Relaxed crystal structures

SrPtC3 (P6/mmm), relaxed in r2SCAN:
{"group": "P6/mmm", "cell": {"a": 4.338, "c": 9.24}, "sites": [["Sr", "2e", 0, 0, 0.2228], ["Pt", "2c", "1/3", "2/3", 0], ["C", "6k", 0.3333, 0, 0.5]]}

CaPdC3 (P6/mmm), relaxed in r2SCAN:
{"group": "P6/mmm", "cell": {"a": 4.328, "c": 8.468}, "sites": [["Ca", "2e", 0, 0, 0.2159], ["Pd", "2c", "1/3", "2/3", 0], ["C", "6k", 0.3333, 0, 0.5]]}

SrPdC3 (P6/mmm), relaxed in r2SCAN:
{"group": "P6/mmm", "cell": {"a": 4.344, "c": 9.19}, "sites": [["Sr", "2e", 0, 0, 0.219], ["Pd", "2c", "1/3", "2/3", 0], ["C", "6k", 0.3332, 0, 0.5]]}

SrPdSi3 (P4/nmm), relaxed in r2SCAN:
{"group": "P4/nmm", "origin": 2, "cell": {"a": 4.336, "c": 9.899}, "sites": [["Sr", "2c", 0.25, 0.25, 0.2473], ["Pd", "2c", 0.25, 0.25, 0.8763], ["Si", "2c", 0.25, 0.25, 0.6239], ["Si", "2a", 0.75, 0.25, 0], ["Si", "2b", 0.75, 0.25, 0.5]]}

CaPtSi3 (Cmmm), relaxed in r2SCAN:
{"group": "Cmmm", "cell": {"a": 4.065, "b": 21.765, "c": 4.174}, "sites": [["Ca", "4j", 0, 0.3317, 0.5], ["Pt", "4i", 0, 0.1099, 0], ["Si", "4j", 0, 0.0534, 0.5], ["Si", "4i", 0, 0.2196, 0], ["Si", "4i", 0, 0.4469, 0]]}

CaPtSi3 (Cmm2), relaxed in r2SCAN:
{"group": "Cmm2", "cell": {"a": 3.942, "b": 21.901, "c": 4.291}, "sites": [["Ca", "4e", 0, 0.3315, 0.5], ["Pt", "4e", 0, 0.1098, -0.0298], ["Si", "4e", 0, 0.0544, 0.4881], ["Si", "4e", 0, 0.2191, -0.0048], ["Si", "4e", 0, 0.4472, 0.0992]]}

CaPdSi3 (Cmm2), relaxed in r2SCAN:
{"group": "Cmm2", "cell": {"a": 3.912, "b": 22.16, "c": 4.276}, "sites": [["Ca", "4e", 0, 0.3315, 0.5], ["Pd", "4e", 0, 0.1099, -0.0288], ["Si", "4e", 0, 0.0539, 0.4879], ["Si", "4e", 0, 0.2195, -0.0035], ["Si", "4e", 0, 0.4477, 0.1032]]}

SrPdGe3 (I4mm), relaxed in r2SCAN:
{"group": "I4mm", "cell": {"a": 4.484, "c": 10.278}, "sites": [["Sr", "2a", 0, 0, 0], ["Pd", "2a", 0, 0, 0.356], ["Ge", "2a", 0, 0, 0.5999], ["Ge", "4b", 0, 0.5, 0.245]]}
